Relaxed crystal structures

PdRuMoO6 (P312), relaxed in r2SCAN:
{"group": "P312", "cell": {"a": 4.987, "c": 4.508}, "sites": [["Pd", "1a", 0, 0, 0], ["Ru", "1d", "1/3", "2/3", 0.5], ["Mo", "1e", "2/3", "1/3", 0], ["O", "6l", 0.3667, 0.0043, 0.2509]]}

PdRuMoO6 (P42nm), relaxed in r2SCAN:
{"group": "P4_2nm", "cell": {"a": 4.625, "c": 9.322}, "sites": [["Pd", "2a", 0, 0, 0], ["Ru", "2a", 0, 0, 0.3359], ["Mo", "2a", 0, 0, 0.6698], ["O", "4c", 0.1833, 0.1833, 0.5047], ["O", "4c", 0.2068, 0.2068, 0.1784], ["O", "4c", 0.2085, 0.2085, 0.819]]}

PdRuMoO6 (Pnnn), relaxed in r2SCAN:
{"group": "Pnnn", "origin": 1, "cell": {"a": 7.471, "b": 7.345, "c": 7.562}, "sites": [["Pd", "2b", 0.5, 0, 0], ["Pd", "2d", 0, 0.5, 0], ["Ru", "4e", 0.25, 0.25, 0.25], ["Mo", "4f", 0.75, 0.75, 0.75], ["O", "8m", 0.3127, 0.201, 0.9999], ["O", "8m", 0.999, 0.3006, 0.1826], ["O", "8m", 0.1999, 0.996, 0.2764]]}

PdRuMoO6 (C2/c), relaxed in r2SCAN:
{"group": "C2/c", "cell": {"a": 9.029, "b": 8.746, "c": 12.361, "beta": 106.57}, "sites": [["Ru", "4c", 0.25, 0.25, 0], ["Ru", "4b", 0, 0.5, 0], ["Pd", "8f", 0.8769, 0.1263, 0.0103], ["Mo", "8f", 0.7145, 0.8419, 0.2591], ["O", "8f", 0.7173, 0.9721, 0.0049], ["O", "8f", 0.5296, 0.7784, 0.9924], ["O", "8f", 0.8001, 0.7419, 0.167], ["O", "8f", 0.5764, 0.969, 0.1688], ["O", "8f", 0.366, 0.709, 0.1654], ["O", "8f", 0.1343, 0.9479, 0.148]]}

PdTiMoO6 (C2/c), relaxed in r2SCAN:
{"group": "C2/c", "cell": {"a": 9.03, "b": 8.678, "c": 12.372, "beta": 106.38}, "sites": [["Ti", "4c", 0.25, 0.25, 0], ["Ti", "4b", 0, 0.5, 0], ["Pd", "8f", 0.8763, 0.1267, 0.0085], ["Mo", "8f", 0.7127, 0.84, 0.2616], ["O", "8f", 0.7159, 0.9739, 0.0042], ["O", "8f", 0.5293, 0.7784, 0.9892], ["O", "8f", 0.7934, 0.742, 0.1662], ["O", "8f", 0.5766, 0.9656, 0.17], ["O", "8f", 0.3691, 0.705, 0.1638], ["O", "8f", 0.134, 0.9473, 0.1478]]}

PdRuMoO6 (Pc), relaxed in r2SCAN:
{"group": "Pa", "cell": {"a": 5.394, "b": 4.72, "c": 32.574, "beta": 96.08}, "sites": [["Ru", "2a", 0, 0.747, 0], ["Ru", "2a", 0.7216, 0.7515, 0.0784], ["Ru", "2a", 0.4367, 0.7491, 0.1559], ["Ru", "2a", 0.1469, 0.7508, 0.2327], ["Mo", "2a", 0.8475, 0.7388, 0.3143], ["Mo", "2a", 0.0867, 0.7545, 0.4269], ["Mo", "2a", 0.1305, 0.7234, 0.5413], ["Mo", "2a", 0.2617, 0.7774, 0.6541], ["Pd", "2a", 0.654, 0.7596, 0.7367], ["Pd", "2a", 0.7164, 0.2517, 0.7976], ["Pd", "2a", 0.7557, 0.7498, 0.859], ["Pd", "2a", 0.7738, 0.2358, 0.9194], ["O", "2a", 0.2167, 0.0512, 0.0246], ["O", "2a", 0.7676, 0.465, 0.9811], ["O", "2a", 0.9337, 0.0605, 0.1013], ["O", "2a", 0.5096, 0.4392, 0.0559], ["O", "2a", 0.6457, 0.062, 0.1789], ["O", "2a", 0.2268, 0.4391, 0.1333], ["O", "2a", 0.3532, 0.075, 0.2569], ["O", "2a", 0.9395, 0.4376, 0.2112], ["O", "2a", 0.6734, 0.4301, 0.2897], ["O", "2a", 0.0901, 0.0617, 0.326], ["O", "2a", 0.9619, 0.6146, 0.3635], ["O", "2a", 0.239, 0.4264, 0.4347], ["O", "2a", 0.827, 0.0599, 0.4059], ["O", "2a", 0.1044, 0.879, 0.4776], ["O", "2a", 0.3792, 0.0523, 0.5488], ["O", "2a", 0.9549, 0.4286, 0.5204], ["O", "2a", 0.2149, 0.6203, 0.5926], ["O", "2a", 0.517, 0.4512, 0.6659], ["O", "2a", 0.077, 0.0733, 0.6341], ["O", "2a", 0.3463, 0.9402, 0.7062], ["O", "2a", 0.9406, 0.5148, 0.7667], ["O", "2a", 0.9881, 0.0002, 0.8282], ["O", "2a", 1.0201, 0.4857, 0.8893], ["O", "2a", 0.0049, 0.9457, 0.947]]}

PdMoO4 (Pc), relaxed in r2SCAN:
{"group": "Pa", "cell": {"a": 5.418, "b": 4.77, "c": 5.461, "beta": 107.98}, "sites": [["Mo", "2a", 0.04, 0.7611, 0.005], ["Pd", "2a", 0.4773, 0.7478, 0.503], ["O", "2a", 0.2056, 0.0793, 0.0968], ["O", "2a", 0.766, 0.4338, 0.9005], ["O", "2a", 0.1129, 0.5907, 0.3373], ["O", "2a", 0.8377, 0.9, 0.6679]]}

PdRuMoO6 (P1), relaxed in r2SCAN:
{"group": "P1", "cell": {"a": 5.366, "b": 4.665, "c": 33.293, "alpha": 90.02, "beta": 95.96, "gamma": 90.3}, "sites": [["Mo", "1a", 0, 0.72, 0.998], ["Ru", "1a", 0.5001, 0.2054, 0.0048], ["Ru", "1a", 0.7274, 0.7159, 0.0807], ["Ru", "1a", 0.2226, 0.2168, 0.0813], ["Ru", "1a", 0.4391, 0.7197, 0.1575], ["Ru", "1a", 0.9396, 0.2196, 0.1572], ["Ru", "1a", 0.148, 0.7233, 0.234], ["Ru", "1a", 0.6613, 0.2208, 0.2334], ["Mo", "1a", 0.8755, 0.7193, 0.32], ["Ru", "1a", 0.3716, 0.2238, 0.3073], ["Mo", "1a", 0.0002, 0.6982, 0.4358], ["Mo", "1a", 0.4957, 0.2036, 0.4127], ["Mo", "1a", 0.1126, 0.7143, 0.5523], ["Mo", "1a", 0.6091, 0.2149, 0.529], ["Mo", "1a", 0.2039, 0.7496, 0.6624], ["Mo", "1a", 0.6859, 0.2183, 0.6489], ["Pd", "1a", 0.6069, 0.7545, 0.7386], ["Pd", "1a", 0.0952, 0.229, 0.7391], ["Pd", "1a", 0.6635, 0.2454, 0.7988], ["Pd", "1a", 0.1655, 0.7415, 0.7989], ["Pd", "1a", 0.7059, 0.7418, 0.8595], ["Pd", "1a", 0.2043, 0.2464, 0.8595], ["Pd", "1a", 0.7232, 0.225, 0.9193], ["Pd", "1a", 0.2302, 0.7575, 0.9197], ["O", "1a", 0.2137, 0.01, 0.0281], ["O", "1a", 0.7275, 0.9105, 0.0273], ["O", "1a", 0.7642, 0.4456, 0.986], ["O", "1a", 0.2619, 0.4996, 0.9894], ["O", "1a", 0.9346, 0.0286, 0.1038], ["O", "1a", 0.4347, 0.9058, 0.1034], ["O", "1a", 0.5152, 0.3966, 0.059], ["O", "1a", 0.0126, 0.5316, 0.0575], ["O", "1a", 0.6485, 0.0359, 0.1795], ["O", "1a", 0.1484, 0.9081, 0.1799], ["O", "1a", 0.2292, 0.4076, 0.1347], ["O", "1a", 0.7291, 0.53, 0.1346], ["O", "1a", 0.3612, 0.0453, 0.2547], ["O", "1a", 0.8616, 0.9086, 0.2547], ["O", "1a", 0.9464, 0.4088, 0.2108], ["O", "1a", 0.4476, 0.5363, 0.2118], ["O", "1a", 0.6767, 0.413, 0.2883], ["O", "1a", 0.1582, 0.5352, 0.2882], ["O", "1a", 0.093, 0.0147, 0.3257], ["O", "1a", 0.5936, 0.9111, 0.3261], ["O", "1a", 0.9388, 0.5611, 0.3672], ["O", "1a", 0.438, 0.3594, 0.3653], ["O", "1a", 0.2178, 0.4116, 0.4389], ["O", "1a", 0.7054, 0.5115, 0.4398], ["O", "1a", 0.7825, 0.0109, 0.4096], ["O", "1a", 0.2758, 0.9147, 0.4106], ["O", "1a", 0.0524, 0.8444, 0.4833], ["O", "1a", 0.5567, 0.0697, 0.4818], ["O", "1a", 0.3347, 0.0016, 0.5549], ["O", "1a", 0.8255, 0.9063, 0.5557], ["O", "1a", 0.9033, 0.4045, 0.5259], ["O", "1a", 0.3926, 0.5029, 0.5269], ["O", "1a", 0.1646, 0.5698, 0.6001], ["O", "1a", 0.6711, 0.3476, 0.6002], ["O", "1a", 0.4426, 0.4131, 0.6696], ["O", "1a", -0.0437, 0.5116, 0.672], ["O", "1a", 0.0278, 0.0246, 0.6378], ["O", "1a", 0.5188, 0.8892, 0.6396], ["O", "1a", 0.2887, 0.9253, 0.711], ["O", "1a", 0.7997, 0.0452, 0.7092], ["O", "1a", 0.8882, 0.5098, 0.7681], ["O", "1a", 0.388, 0.4785, 0.7684], ["O", "1a", 0.9363, -0.0053, 0.8289], ["O", "1a", 0.4368, -0.0073, 0.8294], ["O", "1a", -0.0298, 0.4837, 0.8897], ["O", "1a", 0.4707, 0.5049, 0.89], ["O", "1a", -0.0345, 0.9446, 0.9505], ["O", "1a", 0.4748, 0.0315, 0.95]]}

PdRuMoO6 (P-1), relaxed in r2SCAN:
{"group": "P-1", "cell": {"a": 5.395, "b": 4.688, "c": 33.734, "alpha": 88.77, "beta": 87.59, "gamma": 89.93}, "sites": [["Ru", "2i", 0.8224, -0.007, 0.0373], ["Ru", "2i", 0.3224, 0.4952, 0.0373], ["Ru", "2i", 0.4659, -0.015, 0.1114], ["Ru", "2i", 0.9649, 0.4802, 0.1114], ["Mo", "2i", 0.0969, 0.957, 0.1905], ["Mo", "2i", 0.5972, 0.4827, 0.1911], ["Mo", "2i", 0.2184, -0.0312, 0.3001], ["Mo", "2i", 0.7175, 0.4443, 0.301], ["Pd", "2i", 0.4904, 0.0181, 0.3846], ["Pd", "2i", 0.5084, 0.5324, 0.4433], ["Pd", "2i", 0.0057, 0.0059, 0.4414], ["Pd", "1f", 0.5, 0, 0.5], ["Pd", "1g", 0, 0.5, 0.5], ["O", "2i", 0.6319, 0.6861, 0.0155], ["O", "2i", 0.132, 0.8091, 0.0155], ["O", "2i", 0.0109, 0.3027, 0.0594], ["O", "2i", 0.5108, 0.1785, 0.0594], ["O", "2i", 0.2763, 0.6737, 0.0906], ["O", "2i", 0.7764, 0.7982, 0.0905], ["O", "2i", 0.652, 0.302, 0.1345], ["O", "2i", 0.1523, 0.1557, 0.1344], ["O", "2i", 0.9392, 0.6548, 0.1661], ["O", "2i", 0.4411, 0.7923, 0.1662], ["O", "2i", 0.329, 0.2776, 0.2014], ["O", "2i", 0.8285, 0.1599, 0.2014], ["O", "2i", 0.161, 0.818, 0.237], ["O", "2i", 0.6622, 0.6041, 0.238], ["O", "2i", 0.3778, 0.6378, 0.3077], ["O", "2i", 0.8802, 0.764, 0.3096], ["O", "2i", -0.0266, 0.2552, 0.2784], ["O", "2i", 0.4758, 0.1529, 0.2775], ["O", "2i", 0.2119, 0.1105, 0.3473], ["O", "2i", 0.6953, 0.2845, 0.3479], ["O", "2i", 0.2622, 0.7639, 0.4144], ["O", "2i", 0.7475, 0.7999, 0.4137], ["O", "2i", 0.2564, 0.253, 0.4707], ["O", "2i", 0.7536, 0.2635, 0.4706]]}

PdRuMoO6 (P1), relaxed in r2SCAN:
{"group": "P1", "cell": {"a": 5.379, "b": 4.708, "c": 32.779, "alpha": 89.93, "beta": 95.41, "gamma": 90.21}, "sites": [["Mo", "1a", 0, 0.72, 0.998], ["Ru", "1a", 0.4996, 0.2081, 0.0048], ["Ru", "1a", 0.7211, 0.718, 0.0812], ["Ru", "1a", 0.2163, 0.218, 0.0819], ["Ru", "1a", 0.4266, 0.7189, 0.1584], ["Ru", "1a", 0.9257, 0.2204, 0.1587], ["Ru", "1a", 0.1318, 0.7219, 0.2349], ["Ru", "1a", 0.6313, 0.2183, 0.2349], ["Mo", "1a", 0.8274, 0.7084, 0.3166], ["Mo", "1a", 0.328, 0.234, 0.3165], ["Mo", "1a", 0.0533, 0.7254, 0.4299], ["Mo", "1a", 0.5539, 0.2103, 0.4299], ["Mo", "1a", 0.1026, 0.6933, 0.5452], ["Mo", "1a", 0.6032, 0.2495, 0.5446], ["Mo", "1a", 0.2385, 0.7559, 0.6583], ["Ru", "1a", 0.7336, 0.2184, 0.6546], ["Pd", "1a", 0.6189, 0.7573, 0.7369], ["Pd", "1a", 0.1154, 0.2383, 0.7376], ["Pd", "1a", 0.6779, 0.251, 0.7977], ["Pd", "1a", 0.1786, 0.7465, 0.7977], ["Pd", "1a", 0.7159, 0.7463, 0.8586], ["Pd", "1a", 0.2145, 0.2506, 0.8585], ["Pd", "1a", 0.7291, 0.228, 0.9185], ["Pd", "1a", 0.2361, 0.7603, 0.919], ["O", "1a", 0.2123, 0.0116, 0.028], ["O", "1a", 0.7251, 0.9134, 0.0271], ["O", "1a", 0.7645, 0.4489, 0.9858], ["O", "1a", 0.2616, 0.5007, 0.9892], ["O", "1a", 0.9263, 0.0302, 0.1044], ["O", "1a", 0.4271, 0.9074, 0.104], ["O", "1a", 0.5113, 0.3989, 0.0596], ["O", "1a", 0.0091, 0.5342, 0.058], ["O", "1a", 0.6332, 0.0321, 0.1814], ["O", "1a", 0.1338, 0.908, 0.1813], ["O", "1a", 0.2175, 0.4085, 0.1359], ["O", "1a", 0.7184, 0.5308, 0.1359], ["O", "1a", 0.3366, 0.044, 0.2589], ["O", "1a", 0.8367, 0.8959, 0.2588], ["O", "1a", 0.9257, 0.4076, 0.2134], ["O", "1a", 0.4258, 0.5322, 0.2134], ["O", "1a", 0.6531, 0.4003, 0.2915], ["O", "1a", 0.1534, 0.54, 0.2915], ["O", "1a", 0.0697, 0.0304, 0.3279], ["O", "1a", 0.5696, 0.9097, 0.328], ["O", "1a", 0.9366, 0.5801, 0.3648], ["O", "1a", 0.4371, 0.3597, 0.3648], ["O", "1a", 0.2101, 0.398, 0.4368], ["O", "1a", 0.7088, 0.5416, 0.4364], ["O", "1a", 0.7949, 0.0272, 0.4079], ["O", "1a", 0.2942, 0.9136, 0.4079], ["O", "1a", 0.0734, 0.8507, 0.4796], ["O", "1a", 0.5755, 0.0879, 0.4798], ["O", "1a", 0.3496, 0.0179, 0.551], ["O", "1a", 0.8492, 0.9192, 0.5519], ["O", "1a", 0.9226, 0.4, 0.523], ["O", "1a", 0.4228, 0.5375, 0.5227], ["O", "1a", 0.1804, 0.5838, 0.5951], ["O", "1a", 0.6757, 0.3555, 0.5953], ["O", "1a", 0.4606, 0.4218, 0.6689], ["O", "1a", 0.9734, 0.5259, 0.6688], ["O", "1a", 0.0384, 0.0325, 0.6369], ["O", "1a", 0.5289, 0.9031, 0.6378], ["O", "1a", 0.3064, 0.9302, 0.7098], ["O", "1a", 0.8126, 0.06, 0.7089], ["O", "1a", 0.9036, 0.5164, 0.7668], ["O", "1a", 0.4038, 0.4824, 0.7674], ["O", "1a", 0.9485, 0.9998, 0.828], ["O", "1a", 0.4488, 0.9972, 0.8283], ["O", "1a", 0.9784, 0.4874, 0.8889], ["O", "1a", 0.4789, 0.5087, 0.8891], ["O", "1a", 0.9676, 0.9452, 0.9499], ["O", "1a", 0.4771, 0.0359, 0.9492]]}

PdRuMoO6 (P-1), relaxed in r2SCAN:
{"group": "P-1", "cell": {"a": 5.473, "b": 4.635, "c": 8.078, "alpha": 86.09, "beta": 86.37, "gamma": 90.82}, "sites": [["Ru", "2i", 0.8446, -0.0196, 0.157], ["Mo", "2i", 0.3446, 0.4935, 0.1823], ["Pd", "1f", 0.5, 0, 0.5], ["Pd", "1g", 0, 0.5, 0.5], ["O", "2i", 0.6198, 0.6948, 0.0596], ["O", "2i", 0.1409, 0.7805, 0.0647], ["O", "2i", 0.0776, 0.254, 0.2189], ["O", "2i", 0.5645, 0.2063, 0.2484], ["O", "2i", 0.8065, 0.7937, 0.3736], ["O", "2i", 0.3104, 0.6694, 0.3787]]}

PdRuMoO6 (P-1), relaxed in r2SCAN:
{"group": "P-1", "cell": {"a": 4.663, "b": 5.345, "c": 16.296, "alpha": 96.48, "beta": 89.97, "gamma": 90.27}, "sites": [["Pd", "2i", 0.2404, 0.4589, 0.4386], ["Pd", "2i", 0.2407, 0.0496, 0.5605], ["Ru", "2i", 0.2285, 0.4433, 0.7296], ["Ru", "2i", 0.2606, 0.321, 0.1166], ["Mo", "2i", 0.2466, 0.1827, 0.9016], ["Mo", "2i", 0.2602, 0.0486, 0.2807], ["O", "2i", 0.0555, 0.9016, 0.9172], ["O", "2i", 0.0602, 0.6038, 0.0838], ["O", "2i", 0.0547, 0.1388, 0.7723], ["O", "2i", 0.0641, 0.3577, 0.6202], ["O", "2i", 0.065, 0.1409, 0.3797], ["O", "2i", 0.0942, 0.3495, 0.2274], ["O", "2i", 0.4005, 0.2542, 0.0013], ["O", "2i", 0.4118, 0.4709, 0.8422], ["O", "2i", 0.438, 0.0144, 0.1577], ["O", "2i", 0.4348, 0.7281, 0.6991], ["O", "2i", 0.4489, 0.7778, 0.3038], ["O", "2i", 0.4672, 0.7505, 0.5002]]}
